Relaxed structures from a DFT study of O at the coincidence interface of Mo(110) with N-terminated TiN(111)

They can include metastable forms and reference structures, such as a clean host or a free molecule. Learned potentials proposed many of the starting structures, and made any amorphous part.

A periodic cell (Mo83N52OTi39), relaxed in r2SCAN with the first 40 atoms held:
175
Lattice="7.2762 2.5725 0 -1.819 12.8626 0 -0.2757 -3.5504 21.373" pbc="T T T"
Ti 0.015 -1.74 17.378
Ti 2.944 -1.738 17.407
Ti 1.447 0.794 17.412
Ti 4.363 0.821 17.388
Ti 2.827 3.326 17.446
Ti 5.783 3.336 17.439
Ti 4.052 11.103 17.44
Ti -0.108 3.313 17.484
Ti 4.223 5.902 17.507
Ti -0.28 8.522 17.497
Ti 1.272 5.947 17.57
Ti 2.655 8.497 17.606
Ti 5.615 8.504 17.551
N -0.018 -0.075 18.58
N 2.939 -0.001 18.638
N 1.364 2.379 18.619
N 4.292 2.438 18.578
N 1.493 -2.5 18.743
N 5.896 0.07 18.739
N 2.763 4.922 18.721
N 5.657 4.893 18.734
N -0.099 4.889 18.769
N 4.308 7.502 18.804
N 2.532 10.395 18.79
N 5.403 10.395 18.83
N 1.118 7.726 18.938
Mo 1.327 3.854 20.045
Mo 0.167 -1.526 20.117
Mo 2.932 -1.48 20.129
Mo 4.039 3.883 20.07
Mo 5.771 6.43 20.092
Mo 2.882 6.502 20.074
Mo -0.609 1.146 20.228
Mo 2.06 1.147 20.243
Mo 4.737 1.131 20.185
Mo -0.511 8.806 20.2
Mo 3.935 11.397 20.162
Mo 0.17 6.25 20.304
Mo 4.79 8.903 20.287
Mo 2.164 9.014 20.381
Mo 1.445 3.455 1.003
Mo 4.158 3.46 1.029
Mo 6.877 3.459 1.041
Mo 5.977 6.049 0.965
Mo 0.508 6.071 1.003
Mo 3.231 6.07 0.967
Mo 2.346 8.629 1.015
Mo 5.054 8.651 1.009
Mo 2.316 0.904 1.071
Mo -0.405 8.604 1.099
Mo -1.315 11.199 1.112
Mo 1.417 11.181 1.122
Mo 4.151 11.172 1.107
Mo 3.24 13.789 1.139
Mo 2.31 4.774 3.245
Mo 0.462 2.207 3.269
Mo 3.184 2.205 3.279
Mo 5.92 2.204 3.289
Mo -0.407 4.772 3.25
Mo 5.019 4.775 3.262
Mo 1.424 7.33 3.274
Mo 4.15 7.338 3.253
Mo 0.49 9.896 3.303
Mo 3.228 9.901 3.294
Mo 5.962 9.896 3.285
Mo -0.454 12.488 3.29
Mo 2.287 12.485 3.308
Mo 5.03 12.477 3.32
Mo 2.266 0.911 5.488
Mo 4.987 0.901 5.49
Mo 1.386 3.499 5.474
Mo 4.107 3.498 5.475
Mo 6.825 3.486 5.489
Mo 0.483 6.05 5.491
Mo 3.22 6.066 5.513
Mo 5.935 6.068 5.495
Mo -0.457 8.612 5.517
Mo 2.285 8.616 5.494
Mo 5.024 8.628 5.5
Mo -1.379 11.188 5.491
Mo 1.323 11.207 5.469
Mo 4.082 11.19 5.499
Mo 1.263 -0.43 7.727
Mo 0.464 2.199 7.705
Mo 3.145 2.184 7.688
Mo 5.831 2.158 7.701
Mo -0.349 4.806 7.727
Mo 2.36 4.819 7.731
Mo 5.051 4.804 7.728
Mo 1.391 7.359 7.714
Mo 3.031 9.992 7.667
Mo 2.156 12.459 7.734
Mo 4.92 12.458 7.738
Mo 4.193 7.373 7.751
Mo 0.401 9.883 7.758
Mo 5.945 9.917 7.767
O 4.251 9.213 9.1
Mo 1.679 0.767 10.025
Mo 4.578 0.782 10.012
Mo 2.558 8.328 9.977
Mo -0.21 8.433 10.047
Mo -1.589 11.039 10.008
Mo 1.276 11.037 10.025
Mo 4.175 11.185 10.024
Mo -0.069 3.247 10.081
Mo 2.919 3.286 10.074
Mo 5.948 3.324 10.072
Mo 1.342 5.851 10.075
Mo 4.245 5.861 10.079
Mo 5.821 8.278 10.109
N 0.142 -0.066 11.278
N 3.083 -0.081 11.294
N 1.444 2.507 11.328
N 4.431 2.525 11.297
N 4.166 7.62 11.315
N 2.716 10.139 11.289
N -0.191 10.18 11.324
N 5.608 10.156 11.312
N 4.182 12.799 11.311
N -0.071 4.998 11.407
N 2.799 5.051 11.367
N 5.734 5.075 11.35
N 1.237 7.585 11.362
Ti 1.553 -0.93 12.532
Ti 5.89 1.628 12.525
Ti 2.946 1.657 12.541
Ti 2.671 11.891 12.536
Ti -0.01 1.663 12.562
Ti 1.345 4.225 12.614
Ti 4.311 4.225 12.594
Ti -0.175 6.773 12.636
Ti 2.773 6.767 12.628
Ti 5.675 6.772 12.614
Ti -1.667 9.306 12.585
Ti 1.255 9.344 12.598
Ti 4.162 9.326 12.559
N 0.09 -1.804 13.737
N 1.487 0.773 13.727
N 4.429 0.772 13.727
N 5.816 3.338 13.736
N 2.863 3.348 13.767
N -0.086 3.351 13.8
N 1.302 5.92 13.83
N 4.241 5.924 13.816
N -0.21 8.471 13.808
N 2.713 8.477 13.811
N 5.64 8.483 13.81
N 4.132 11.042 13.772
N 1.203 11.053 13.757
Ti 0.025 -0.084 14.982
Ti 2.967 -0.095 14.982
Ti 5.891 -0.094 14.999
Ti 1.415 2.461 14.995
Ti 4.36 2.49 14.992
Ti 2.796 5.047 15.039
Ti 5.735 5.045 15.003
Ti -0.271 10.188 15.016
Ti 2.673 10.188 15.044
Ti -0.146 5.04 15.081
Ti 1.251 7.621 15.098
Ti 4.189 7.628 15.091
Ti 5.596 10.193 15.067
N 1.494 -0.931 16.184
N 4.429 -0.931 16.215
N -0.054 1.629 16.211
N 2.898 1.631 16.186
N 5.836 1.64 16.179
N 4.284 4.2 16.244
N -1.733 9.353 16.249
N 1.334 4.2 16.282
N -0.205 6.767 16.338
N 2.729 6.771 16.341
N 5.67 6.767 16.308
N 1.213 9.345 16.3
N 4.13 9.338 16.338

A periodic cell (Mo83N52OTi39), relaxed in r2SCAN with the first 40 atoms held:
175
Lattice="7.2762 2.5725 0 -1.819 12.8626 0 -0.2757 -3.5504 21.373" pbc="T T T"
Ti 0.015 -1.74 17.378
Ti 2.944 -1.738 17.407
Ti 1.447 0.794 17.412
Ti 4.363 0.821 17.388
Ti 2.827 3.326 17.446
Ti 5.783 3.336 17.439
Ti 4.052 11.103 17.44
Ti -0.108 3.313 17.484
Ti 4.223 5.902 17.507
Ti -0.28 8.522 17.497
Ti 1.272 5.947 17.57
Ti 2.655 8.497 17.606
Ti 5.615 8.504 17.551
N -0.018 -0.075 18.58
N 2.939 -0.001 18.638
N 1.364 2.379 18.619
N 4.292 2.438 18.578
N 1.493 -2.5 18.743
N 5.896 0.07 18.739
N 2.763 4.922 18.721
N 5.657 4.893 18.734
N -0.099 4.889 18.769
N 4.308 7.502 18.804
N 2.532 10.395 18.79
N 5.403 10.395 18.83
N 1.118 7.726 18.938
Mo 1.327 3.854 20.045
Mo 0.167 -1.526 20.117
Mo 2.932 -1.48 20.129
Mo 4.039 3.883 20.07
Mo 5.771 6.43 20.092
Mo 2.882 6.502 20.074
Mo -0.609 1.146 20.228
Mo 2.06 1.147 20.243
Mo 4.737 1.131 20.185
Mo -0.511 8.806 20.2
Mo 3.935 11.397 20.162
Mo 0.17 6.25 20.304
Mo 4.79 8.903 20.287
Mo 2.164 9.014 20.381
Mo 1.447 3.434 0.995
Mo 4.16 3.438 1.024
Mo 6.886 3.434 1.036
Mo 3.229 6.05 0.961
Mo 5.978 6.03 0.959
Mo 0.511 6.053 0.998
Mo 2.35 8.612 1.011
Mo 5.058 8.633 1.008
Mo 2.322 0.881 1.071
Mo -0.398 8.585 1.096
Mo -1.307 11.176 1.11
Mo 1.429 11.157 1.117
Mo 4.157 11.152 1.102
Mo 3.246 13.766 1.14
Mo -0.405 4.738 3.235
Mo 2.313 4.741 3.239
Mo 5.015 4.742 3.239
Mo 4.152 7.308 3.241
Mo 0.461 2.166 3.25
Mo 3.187 2.164 3.278
Mo 5.924 2.161 3.282
Mo 1.434 7.299 3.269
Mo 0.505 9.86 3.308
Mo 3.24 9.867 3.296
Mo 5.97 9.866 3.281
Mo -0.429 12.435 3.287
Mo 2.304 12.441 3.312
Mo 5.042 12.435 3.322
Mo 6.801 3.404 5.425
Mo 2.276 0.854 5.478
Mo 1.365 3.444 5.46
Mo 4.092 3.435 5.48
Mo 0.476 6.013 5.475
Mo 3.206 6.013 5.493
Mo 5.913 6.022 5.46
Mo -0.421 8.575 5.507
Mo 2.31 8.576 5.497
Mo 5.034 8.583 5.486
Mo -1.363 11.124 5.483
Mo 1.384 11.137 5.504
Mo 4.115 11.141 5.511
Mo 3.188 13.702 5.498
Mo 0.335 2.078 7.54
Mo 1.325 -0.52 7.684
Mo 3.169 2.114 7.655
Mo 5.865 2.115 7.712
Mo 5.007 4.732 7.733
Mo -0.399 4.794 7.7
Mo 2.33 4.808 7.695
Mo -1.303 7.306 7.746
Mo 1.437 7.326 7.73
Mo 4.162 7.341 7.718
Mo 2.236 12.412 7.743
Mo 0.472 9.833 7.757
Mo 3.226 9.861 7.753
Mo 4.978 12.41 7.756
N 1.594 2.484 9.042
Mo 1.643 0.677 9.921
Mo -0.06 3.369 10.005
Mo -0.205 8.441 10.031
Mo 2.694 8.439 10.046
Mo -1.611 11.044 10.03
Mo 1.305 11.041 10.011
Mo 4.19 11.023 10.02
Mo 4.607 0.804 10.052
Mo 5.896 3.311 10.085
Mo 2.981 3.42 10.088
Mo 1.271 5.885 10.07
Mo 4.24 5.876 10.082
Mo 5.613 8.428 10.051
N 3.04 -0.062 11.271
N 0.161 -0.012 11.271
N 4.395 2.55 11.329
N -0.171 5.037 11.339
N 5.78 5.12 11.316
N -0.189 10.181 11.313
N 2.71 10.18 11.321
N 5.617 10.16 11.332
N 4.177 12.763 11.304
N 2.78 5.083 11.37
N 1.245 7.614 11.355
N 4.165 7.62 11.353
O 1.435 2.634 11.556
Ti 1.554 -0.91 12.523
Ti 5.905 1.656 12.491
Ti 2.663 11.915 12.537
Ti -0.069 1.649 12.609
Ti 2.982 1.621 12.597
Ti 4.286 4.255 12.605
Ti -0.193 6.782 12.621
Ti 2.75 6.798 12.618
Ti 5.689 6.785 12.604
Ti -1.687 9.335 12.558
Ti 1.239 9.346 12.593
Ti 4.162 9.344 12.605
Ti 1.342 4.313 12.692
N 0.086 -1.796 13.729
N 1.483 0.789 13.734
N 4.436 0.78 13.727
N 5.801 3.354 13.748
N -0.1 3.373 13.805
N 2.853 3.369 13.78
N 4.234 5.946 13.815
N 1.29 5.967 13.846
N -0.223 8.49 13.797
N 2.704 8.496 13.816
N 5.631 8.502 13.818
N 1.199 11.063 13.754
N 4.128 11.055 13.776
Ti 0.029 -0.074 14.978
Ti 2.956 -0.09 14.986
Ti 5.876 -0.087 14.986
Ti 1.402 2.486 14.99
Ti 4.364 2.507 14.977
Ti 5.732 5.063 15.019
Ti -0.271 10.202 15.022
Ti -0.16 5.065 15.085
Ti 2.783 5.066 15.054
Ti 1.25 7.623 15.086
Ti 4.184 7.639 15.093
Ti 2.665 10.2 15.052
Ti 5.599 10.209 15.078
N 1.49 -0.927 16.188
N 4.425 -0.924 16.219
N -0.053 1.632 16.212
N 2.896 1.641 16.182
N 5.835 1.646 16.178
N 4.279 4.207 16.244
N -1.738 9.362 16.247
N 1.327 4.211 16.289
N -0.205 6.778 16.344
N 2.729 6.782 16.349
N 5.667 6.774 16.313
N 1.21 9.348 16.304
N 4.129 9.346 16.337

A periodic cell (Mo82N52OTi39), relaxed in r2SCAN with the first 40 atoms held:
174
Lattice="7.2762 2.5725 0 -1.819 12.8626 0 -0.2757 -3.5504 21.373" pbc="T T T"
Ti 0.015 -1.74 17.378
Ti 2.944 -1.738 17.407
Ti 1.447 0.794 17.412
Ti 4.363 0.821 17.388
Ti 2.827 3.326 17.446
Ti 5.783 3.336 17.439
Ti 4.052 11.103 17.44
Ti -0.108 3.313 17.484
Ti 4.223 5.902 17.507
Ti -0.28 8.522 17.497
Ti 1.272 5.947 17.57
Ti 2.655 8.497 17.606
Ti 5.615 8.504 17.551
N -0.018 -0.075 18.58
N 2.939 -0.001 18.638
N 1.364 2.379 18.619
N 4.292 2.438 18.578
N 1.493 -2.5 18.743
N 5.896 0.07 18.739
N 2.763 4.922 18.721
N 5.657 4.893 18.734
N -0.099 4.889 18.769
N 4.308 7.502 18.804
N 2.532 10.395 18.79
N 5.403 10.395 18.83
N 1.118 7.726 18.938
Mo 1.327 3.854 20.045
Mo 0.167 -1.526 20.117
Mo 2.932 -1.48 20.129
Mo 4.039 3.883 20.07
Mo 5.771 6.43 20.092
Mo 2.882 6.502 20.074
Mo -0.609 1.146 20.228
Mo 2.06 1.147 20.243
Mo 4.737 1.131 20.185
Mo -0.511 8.806 20.2
Mo 3.935 11.397 20.162
Mo 0.17 6.25 20.304
Mo 4.79 8.903 20.287
Mo 2.164 9.014 20.381
Mo 1.461 3.445 1.011
Mo 4.175 3.449 1.04
Mo 5.993 6.039 0.973
Mo 0.525 6.059 1.009
Mo 3.246 6.058 0.972
Mo 2.364 8.622 1.024
Mo 5.075 8.641 1.02
Mo 2.335 0.894 1.083
Mo 6.899 3.448 1.051
Mo -0.384 8.598 1.103
Mo -1.295 11.192 1.123
Mo 1.441 11.172 1.128
Mo 4.172 11.164 1.113
Mo 3.261 13.779 1.149
Mo 0.494 2.189 3.285
Mo 3.219 2.19 3.305
Mo 5.958 2.192 3.311
Mo -0.372 4.748 3.268
Mo 2.341 4.758 3.262
Mo 5.058 4.758 3.27
Mo 1.457 7.319 3.277
Mo 4.185 7.322 3.264
Mo 0.528 9.884 3.322
Mo 3.263 9.886 3.308
Mo 6.004 9.88 3.302
Mo -0.406 12.468 3.314
Mo 2.328 12.468 3.328
Mo 5.066 12.459 3.334
Mo 2.315 0.894 5.52
Mo 1.422 3.465 5.53
Mo 4.154 3.482 5.5
Mo 6.887 3.478 5.516
Mo 0.534 6.011 5.532
Mo 5.988 6.04 5.526
Mo 3.266 6.054 5.495
Mo -0.392 8.598 5.523
Mo 2.34 8.594 5.508
Mo 5.071 8.605 5.504
Mo -1.319 11.165 5.511
Mo 1.413 11.166 5.52
Mo 4.148 11.161 5.523
Mo 3.241 13.742 5.514
Mo 1.356 -0.435 7.726
Mo 3.254 2.092 7.707
Mo 5.941 2.162 7.72
Mo 5.084 4.74 7.717
Mo 1.47 7.348 7.737
Mo 0.585 2.213 7.849
Mo -0.385 4.81 7.774
Mo 2.435 4.769 7.752
Mo -1.275 7.311 7.761
Mo 4.221 7.329 7.757
Mo 0.488 9.855 7.767
Mo 3.258 9.858 7.766
Mo 2.27 12.406 7.752
Mo 5.004 12.432 7.768
O 1.03 4.037 9.128
Mo 4.578 0.797 10.041
Mo 1.112 5.96 10.026
Mo 2.646 8.436 10.041
Mo -0.226 8.466 10.04
Mo 1.292 11.043 10.022
Mo 4.176 11.038 10.031
Mo -1.6 11.064 10.018
Mo 1.602 0.708 10.084
Mo 2.854 3.215 10.066
Mo 5.832 3.326 10.088
Mo 4.214 5.832 10.11
Mo 5.505 8.518 10.073
N 3.063 -0.077 11.306
N 0.072 -0.048 11.288
N 4.349 2.513 11.307
N 2.691 5.094 11.276
N 5.711 5.095 11.307
N 4.126 7.618 11.342
N -0.196 10.2 11.325
N 2.704 10.18 11.332
N 4.167 12.782 11.305
N 1.453 2.474 11.376
N -0.239 5.15 11.39
N 1.219 7.616 11.352
N 5.599 10.216 11.369
Ti -0.073 1.729 12.448
Ti 1.523 -0.921 12.541
Ti 5.856 1.67 12.519
Ti 1.302 4.219 12.483
Ti 4.253 4.228 12.537
Ti 5.693 6.753 12.493
Ti 2.644 11.926 12.543
Ti 2.904 1.652 12.565
Ti -0.212 6.778 12.629
Ti 2.742 6.769 12.618
Ti -1.702 9.349 12.584
Ti 1.228 9.332 12.603
Ti 4.147 9.333 12.614
N 0.064 -1.785 13.741
N 1.455 0.788 13.722
N 4.425 0.776 13.742
N 5.787 3.368 13.719
N -0.117 3.365 13.752
N 2.816 3.362 13.757
N 1.275 5.921 13.796
N 4.219 5.923 13.78
N -0.233 8.5 13.819
N 2.688 8.48 13.817
N 5.616 8.486 13.809
N 1.183 11.063 13.761
N 4.113 11.053 13.785
Ti 0.015 -0.066 14.97
Ti 2.963 -0.087 14.993
Ti 5.881 -0.087 15.006
Ti 1.384 2.479 14.978
Ti 4.34 2.495 14.98
Ti 2.752 5.042 15.03
Ti 5.699 5.052 14.988
Ti -0.284 10.204 15.03
Ti -0.174 5.054 15.061
Ti 1.241 7.631 15.105
Ti 4.166 7.627 15.077
Ti 2.657 10.192 15.052
Ti 5.593 10.21 15.083
N 1.485 -0.918 16.187
N 4.425 -0.927 16.221
N -0.071 1.638 16.201
N 2.88 1.643 16.18
N 5.825 1.651 16.176
N 4.267 4.204 16.229
N 1.314 4.202 16.277
N -0.208 6.769 16.338
N 2.725 6.767 16.336
N 5.661 6.767 16.301
N 4.127 9.338 16.335
N -1.737 9.361 16.257
N 1.204 9.35 16.304

A slab (Mo83N52OTi39), relaxed in r2SCAN with the first 40 atoms held:
175
Lattice="7.2762 2.5725 0 -1.819 12.8626 0 0 0 32.88" pbc="T T F"
Ti 1.447 0.794 12.41
Ti 2.827 3.326 12.444
Ti 5.783 3.336 12.438
Ti 1.125 11.125 12.406
Ti 4.052 11.103 12.439
Ti 2.544 13.684 12.387
Ti 5.472 13.695 12.376
Ti -0.108 3.313 12.483
Ti 4.223 5.902 12.506
Ti -0.28 8.522 12.495
Ti 5.615 8.504 12.55
Ti 1.272 5.947 12.568
Ti 2.655 8.497 12.605
N 1.364 2.379 13.618
N 4.292 2.438 13.577
N 1.12 12.862 13.637
N 5.439 15.36 13.578
N 2.763 4.922 13.72
N 5.657 4.893 13.733
N -0.326 10.363 13.742
N 4.077 12.933 13.737
N -0.099 4.889 13.768
N 4.308 7.502 13.803
N 2.532 10.395 13.789
N 5.403 10.395 13.829
N 1.118 7.726 13.937
Mo 1.327 3.854 15.044
Mo 4.039 3.883 15.068
Mo 5.771 6.43 15.09
Mo 2.882 6.502 15.072
Mo 1.113 11.383 15.127
Mo 5.624 13.909 15.115
Mo 2.06 1.147 15.241
Mo 6.667 3.719 15.226
Mo -0.511 8.806 15.199
Mo 3.935 11.397 15.161
Mo 2.918 13.994 15.183
Mo 0.17 6.25 15.302
Mo 4.79 8.903 15.285
Mo 2.164 9.014 15.379
N 1.363 2.516 6.519
N 4.303 2.508 6.507
N 5.698 5.094 6.538
N -0.303 10.194 6.533
N 1.09 12.778 6.503
N 4.032 12.771 6.515
N 5.425 15.36 6.5
N -0.176 5.085 6.577
N 2.76 5.092 6.558
N 1.231 7.635 6.587
N 4.165 7.645 6.587
N 2.636 10.193 6.555
N 5.572 10.198 6.574
Ti -0.105 1.63 7.282
Ti 2.834 1.625 7.273
Ti 1.299 4.21 7.331
Ti 4.235 4.208 7.304
Ti -0.384 11.911 7.28
Ti 2.557 11.912 7.297
Ti 5.499 11.915 7.321
Ti 3.953 14.485 7.274
Ti -0.235 6.782 7.384
Ti 2.702 6.784 7.379
Ti 5.639 6.787 7.36
Ti 1.163 9.346 7.35
Ti 4.104 9.349 7.372
N 1.431 0.797 8.807
N 2.82 3.378 8.849
N 5.766 3.375 8.822
N 1.159 11.055 8.845
N 2.554 13.647 8.806
N 5.497 13.635 8.82
N -0.118 3.372 8.877
N 1.287 5.933 8.917
N 4.218 5.938 8.901
N -0.246 8.485 8.899
N 2.691 8.492 8.92
N 5.624 8.498 8.921
N 4.093 11.053 8.873
Ti 1.372 2.464 9.945
Ti 5.439 15.34 9.95
Ti 4.321 2.474 9.951
Ti 5.705 5.049 9.968
Ti 2.76 5.056 10.002
Ti -0.304 10.201 9.984
Ti 2.642 10.196 10.017
Ti 5.59 10.205 10.049
Ti 1.105 12.769 9.954
Ti 4.034 12.773 9.964
Ti -0.167 5.067 10.06
Ti 1.248 7.635 10.094
Ti 4.176 7.643 10.089
N -0.066 1.634 11.196
N 2.874 1.64 11.173
N 4.272 4.204 11.227
N -0.345 11.934 11.176
N 2.589 11.936 11.207
N 5.526 11.936 11.242
N 3.993 14.505 11.169
N 1.329 4.203 11.272
N -0.211 6.778 11.333
N 2.728 6.773 11.337
N 5.67 6.769 11.3
N 1.194 9.359 11.295
N 4.12 9.353 11.329
Mo 2.982 2.508 17.339
Mo 5.729 2.49 17.34
Mo 0.261 2.513 17.374
Mo 2.101 5.075 17.387
Mo 4.81 5.092 17.384
Mo -0.623 12.757 17.374
Mo 2.094 12.764 17.407
Mo 4.815 12.764 17.418
Mo -0.645 5.049 17.469
Mo 1.177 7.624 17.494
Mo 3.91 7.621 17.483
Mo 0.254 10.209 17.451
Mo 3 10.231 17.52
Mo 5.72 10.217 17.49
Mo 2.085 1.209 19.625
Mo 1.203 3.774 19.639
Mo 3.925 3.777 19.626
Mo 6.644 3.779 19.621
Mo 2.98 14.074 19.648
Mo 0.279 6.342 19.677
Mo 3.009 6.342 19.665
Mo 5.742 6.34 19.654
Mo -0.658 8.919 19.678
Mo 2.08 8.925 19.692
Mo 4.818 8.913 19.697
Mo -1.579 11.503 19.651
Mo 1.146 11.503 19.663
Mo 3.884 11.505 19.676
Mo 0.261 2.486 21.855
Mo 2.986 2.488 21.871
Mo 5.712 2.489 21.888
Mo 2.095 5.049 21.89
Mo -0.637 5.056 21.893
Mo 4.818 5.06 21.865
Mo 1.184 7.63 21.894
Mo 3.91 7.631 21.89
Mo 0.268 10.223 21.88
Mo 2.998 10.213 21.889
Mo 5.727 10.219 21.897
Mo -0.653 12.794 21.868
Mo 2.094 12.808 21.878
Mo 4.817 12.796 21.891
Mo 2.097 1.186 24.077
Mo 1.211 3.776 24.12
Mo 3.94 3.767 24.122
Mo 6.635 3.8 24.073
Mo 0.28 6.352 24.134
Mo 5.769 6.358 24.125
Mo -0.654 8.917 24.114
Mo 2.075 8.924 24.15
Mo 4.816 8.916 24.141
Mo -1.581 11.528 24.129
Mo 1.162 11.487 24.055
Mo 3.873 11.518 24.139
Mo 3.022 6.343 24.152
Mo 2.973 14.077 24.173
Mo 0.362 2.428 26.216
Mo 3.083 2.538 26.247
Mo 3.924 7.628 26.238
Mo 0.195 10.236 26.227
Mo 2.921 10.235 26.209
Mo 5.698 10.2 26.241
Mo 4.787 12.664 26.22
Mo -0.619 5.045 26.252
Mo 2.094 5.088 26.276
Mo 4.906 5.071 26.304
Mo 1.175 7.649 26.258
Mo 0.65 12.776 26.38
Mo 5.429 15.351 26.421
O 3.549 4.101 27.413

A slab (Mo83N52OTi39), relaxed in r2SCAN with the first 40 atoms held:
175
Lattice="7.2762 2.5725 0 -1.819 12.8626 0 0 0 32.88" pbc="T T F"
Ti 1.447 0.794 12.41
Ti 2.827 3.326 12.444
Ti 5.783 3.336 12.438
Ti 1.125 11.125 12.406
Ti 4.052 11.103 12.439
Ti 2.544 13.684 12.387
Ti 5.472 13.695 12.376
Ti -0.108 3.313 12.483
Ti 4.223 5.902 12.506
Ti -0.28 8.522 12.495
Ti 5.615 8.504 12.55
Ti 1.272 5.947 12.568
Ti 2.655 8.497 12.605
N 1.364 2.379 13.618
N 4.292 2.438 13.577
N 1.12 12.862 13.637
N 5.439 15.36 13.578
N 2.763 4.922 13.72
N 5.657 4.893 13.733
N -0.326 10.363 13.742
N 4.077 12.933 13.737
N -0.099 4.889 13.768
N 4.308 7.502 13.803
N 2.532 10.395 13.789
N 5.403 10.395 13.829
N 1.118 7.726 13.937
Mo 1.327 3.854 15.044
Mo 4.039 3.883 15.068
Mo 5.771 6.43 15.09
Mo 2.882 6.502 15.072
Mo 1.113 11.383 15.127
Mo 5.624 13.909 15.115
Mo 2.06 1.147 15.241
Mo 6.667 3.719 15.226
Mo -0.511 8.806 15.199
Mo 3.935 11.397 15.161
Mo 2.918 13.994 15.183
Mo 0.17 6.25 15.302
Mo 4.79 8.903 15.285
Mo 2.164 9.014 15.379
N 1.363 2.516 6.519
N 4.303 2.508 6.507
N 5.698 5.094 6.538
N -0.303 10.194 6.533
N 1.09 12.778 6.503
N 4.032 12.771 6.515
N 5.425 15.36 6.5
N -0.176 5.085 6.577
N 2.76 5.092 6.558
N 1.231 7.635 6.588
N 4.165 7.645 6.587
N 2.636 10.193 6.556
N 5.572 10.198 6.574
Ti -0.105 1.63 7.283
Ti 2.834 1.625 7.273
Ti 1.299 4.21 7.331
Ti 4.235 4.208 7.304
Ti -0.384 11.911 7.28
Ti 2.557 11.912 7.297
Ti 5.498 11.915 7.321
Ti 3.952 14.485 7.273
Ti -0.235 6.781 7.385
Ti 2.702 6.784 7.379
Ti 5.639 6.787 7.36
Ti 1.163 9.346 7.35
Ti 4.104 9.349 7.372
N 1.431 0.797 8.808
N 2.82 3.378 8.849
N 5.766 3.375 8.823
N 1.158 11.055 8.845
N 2.554 13.647 8.806
N 5.497 13.635 8.82
N -0.118 3.372 8.877
N 1.287 5.933 8.917
N 4.218 5.938 8.901
N -0.246 8.485 8.899
N 2.691 8.492 8.92
N 5.625 8.498 8.921
N 4.093 11.053 8.874
Ti 1.373 2.464 9.946
Ti 5.439 15.339 9.949
Ti 4.321 2.475 9.951
Ti 5.706 5.049 9.968
Ti 2.761 5.056 10.002
Ti -0.303 10.201 9.984
Ti 2.642 10.196 10.018
Ti 5.59 10.205 10.05
Ti 1.106 12.769 9.954
Ti 4.034 12.772 9.964
Ti -0.167 5.067 10.06
Ti 1.248 7.634 10.095
Ti 4.177 7.643 10.089
N -0.066 1.634 11.197
N 2.874 1.64 11.173
N 4.272 4.204 11.227
N -0.345 11.934 11.176
N 2.589 11.936 11.207
N 5.525 11.936 11.243
N 3.993 14.505 11.169
N 1.329 4.203 11.273
N -0.211 6.778 11.333
N 2.729 6.773 11.337
N 5.67 6.769 11.3
N 1.194 9.359 11.295
N 4.12 9.353 11.33
Mo 2.98 2.51 17.343
Mo 5.729 2.491 17.343
Mo 0.259 2.512 17.377
Mo 2.102 5.075 17.386
Mo 4.809 5.093 17.381
Mo -0.624 12.755 17.377
Mo 2.092 12.763 17.407
Mo 4.812 12.764 17.419
Mo -0.645 5.048 17.471
Mo 1.179 7.625 17.494
Mo 3.911 7.62 17.48
Mo 0.25 10.21 17.45
Mo 2.996 10.231 17.519
Mo 5.72 10.217 17.488
Mo 2.084 1.21 19.622
Mo 1.196 3.769 19.645
Mo 3.925 3.771 19.631
Mo 6.641 3.78 19.618
Mo 2.977 14.074 19.643
Mo 0.277 6.34 19.674
Mo 3.009 6.338 19.667
Mo 5.738 6.337 19.654
Mo -0.659 8.924 19.671
Mo 2.074 8.927 19.688
Mo 4.815 8.917 19.698
Mo -1.578 11.505 19.654
Mo 1.15 11.508 19.667
Mo 3.885 11.509 19.67
Mo 0.271 2.482 21.867
Mo 2.992 2.494 21.88
Mo 5.712 2.492 21.902
Mo -0.639 5.052 21.884
Mo 2.096 5.054 21.876
Mo 4.824 5.054 21.879
Mo 1.176 7.634 21.888
Mo 3.905 7.635 21.882
Mo 0.268 10.229 21.892
Mo 2.99 10.217 21.893
Mo 5.72 10.219 21.884
Mo -0.653 12.797 21.875
Mo 2.079 12.802 21.883
Mo 4.806 12.795 21.885
Mo 2.113 1.206 24.121
Mo 1.157 3.769 24.111
Mo 3.897 3.787 24.138
Mo 6.636 3.781 24.137
Mo 0.263 6.349 24.114
Mo 2.994 6.351 24.13
Mo 5.707 6.36 24.121
Mo -0.646 8.929 24.111
Mo 2.087 8.931 24.131
Mo 4.813 8.925 24.113
Mo -1.535 11.502 24.101
Mo 1.174 11.513 24.12
Mo 3.878 11.527 24.132
Mo 2.99 14.076 24.159
Mo 5.903 2.446 26.25
Mo 0.313 2.511 26.23
Mo 2.005 5.11 26.223
Mo 0.209 10.193 26.198
Mo 2.998 10.177 26.202
Mo 5.679 10.185 26.233
Mo -0.626 12.831 26.224
Mo 4.891 12.781 26.22
Mo 2.963 2.637 26.299
Mo 4.786 5.05 26.325
Mo -0.697 5.059 26.252
Mo 1.139 7.642 26.25
Mo 3.869 7.623 26.256
O 4.499 3.317 27.425
